Relaxed structures from a DFT study of NH2 adsorbed on Ru/Si-terminated CsCl-type RuSi(110)

They can include metastable forms and reference structures, such as a clean host or a free molecule. Learned potentials proposed many of the starting structures, and made any amorphous part.

A slab (H2NRu32Si32), relaxed in rev-vdW-DF2 with the first 32 atoms held:
67
Lattice="10.1525 0 0 -3.3842 9.5719 0 0 0 22.5" pbc="T T F"
Ru 0.846 1.196 6
Si 3.384 1.196 6
Ru 5.922 1.196 6
Si 8.46 1.196 6
Si 0 3.59 6
Ru 2.538 3.59 6
Si 5.076 3.59 6
Ru 7.614 3.59 6
Ru -0.846 5.982 6
Si 1.692 5.982 6
Ru 4.23 5.982 6
Si 6.768 5.982 6
Si -1.692 8.375 6
Ru 0.846 8.375 6
Si 3.384 8.375 6
Ru 5.922 8.375 6
Si 0 0 8.072
Ru 2.538 0 8.072
Si 5.076 0 8.072
Ru 7.614 0 8.072
Ru -0.846 2.393 8.072
Si 1.692 2.393 8.072
Ru 4.23 2.393 8.072
Si 6.768 2.393 8.072
Si -1.692 4.786 8.072
Ru 0.846 4.786 8.072
Si 3.384 4.786 8.072
Ru 5.922 4.786 8.072
Ru -2.538 7.179 8.072
Si 0 7.179 8.072
Ru 2.538 7.179 8.072
Si 5.076 7.179 8.072
Ru 0.845 1.194 10.104
Ru 5.897 1.204 10.09
Ru 2.557 3.564 10.109
Ru 7.638 3.596 10.054
Ru -0.844 5.994 10.086
Ru 4.225 5.976 10.083
Ru 0.846 8.371 10.094
Ru 5.918 8.379 10.084
Si 3.381 1.206 10.213
Si 8.448 1.209 10.194
Si -0.005 3.584 10.179
Si 5.092 3.579 10.193
Si 1.686 5.977 10.18
Si 6.78 5.99 10.162
Si -1.69 8.378 10.18
Si 3.386 8.37 10.174
Ru 7.578 0.014 12.122
Ru 9.293 2.395 12.149
Ru 0.823 4.777 12.118
Ru 5.971 4.797 12.085
Ru 2.548 7.158 12.126
Ru 7.607 7.197 12.12
Ru -0.836 9.554 12.135
Ru 4.239 2.47 12.197
Si 3.37 4.803 12.229
Si 1.681 9.537 12.171
Si 1.698 2.388 12.275
Si 8.447 4.78 12.279
Si -0.02 7.145 12.275
Si 5.07 7.181 12.283
Si 6.746 9.57 12.263
Si 6.8 2.377 12.588
N 5.613 2.333 13.994
H 5.531 1.484 14.559
H 5.538 3.16 14.592

A slab (H2NRu32Si32), relaxed in rev-vdW-DF2 with the first 32 atoms held:
67
Lattice="10.1525 0 0 -3.3842 9.5719 0 0 0 22.5" pbc="T T F"
Ru 0.846 1.196 6
Si 3.384 1.196 6
Ru 5.922 1.196 6
Si 8.46 1.196 6
Si 0 3.59 6
Ru 2.538 3.59 6
Si 5.076 3.59 6
Ru 7.614 3.59 6
Ru -0.846 5.982 6
Si 1.692 5.982 6
Ru 4.23 5.982 6
Si 6.768 5.982 6
Si -1.692 8.375 6
Ru 0.846 8.375 6
Si 3.384 8.375 6
Ru 5.922 8.375 6
Si 0 0 8.072
Ru 2.538 0 8.072
Si 5.076 0 8.072
Ru 7.614 0 8.072
Ru -0.846 2.393 8.072
Si 1.692 2.393 8.072
Ru 4.23 2.393 8.072
Si 6.768 2.393 8.072
Si -1.692 4.786 8.072
Ru 0.846 4.786 8.072
Si 3.384 4.786 8.072
Ru 5.922 4.786 8.072
Ru -2.538 7.179 8.072
Si 0 7.179 8.072
Ru 2.538 7.179 8.072
Si 5.076 7.179 8.072
Ru 7.595 3.562 10.043
Ru -0.827 6.01 10.043
Ru 0.848 1.197 10.087
Ru 5.916 1.187 10.092
Ru 2.538 3.587 10.087
Ru 4.231 5.984 10.087
Ru 0.852 8.384 10.093
Ru 5.92 8.374 10.087
Si 3.389 1.194 10.185
Si 8.461 1.2 10.181
Si -0.032 3.613 10.203
Si 5.08 3.592 10.181
Si 1.689 5.981 10.181
Si 6.801 5.96 10.203
Si -1.693 8.372 10.181
Si 3.38 8.379 10.185
Ru 7.62 0.009 12.126
Ru -0.852 2.413 12.131
Ru 4.237 2.402 12.126
Ru 0.826 4.786 12.132
Ru 5.943 4.787 12.132
Ru -2.531 7.16 12.132
Ru 2.533 7.171 12.126
Ru -0.851 9.565 12.126
Si 5.077 0.001 12.246
Si 1.701 2.388 12.246
Si 5.069 7.186 12.246
Si 0 0 12.266
Si 6.813 2.456 12.267
Si 3.384 4.786 12.266
Si -0.043 7.118 12.266
Si -1.693 4.786 12.967
N -1.686 4.791 14.696
H -0.988 4.304 15.253
H 7.776 5.285 15.256
